Relaxed crystal structures

Mg2Pt2Al5B (P4/mbm), relaxed in r2SCAN:
{"group": "P4/mbm", "cell": {"a": 9.65, "c": 3.425}, "sites": [["Mg", "4g", 0.1747, 0.6747, 0], ["B", "2a", 0, 0, 0], ["Al", "2c", 0, 0.5, 0.5], ["Al", "8j", 0.057, 0.1828, 0.5], ["Pt", "4g", 0.3699, 0.8699, 0]]}
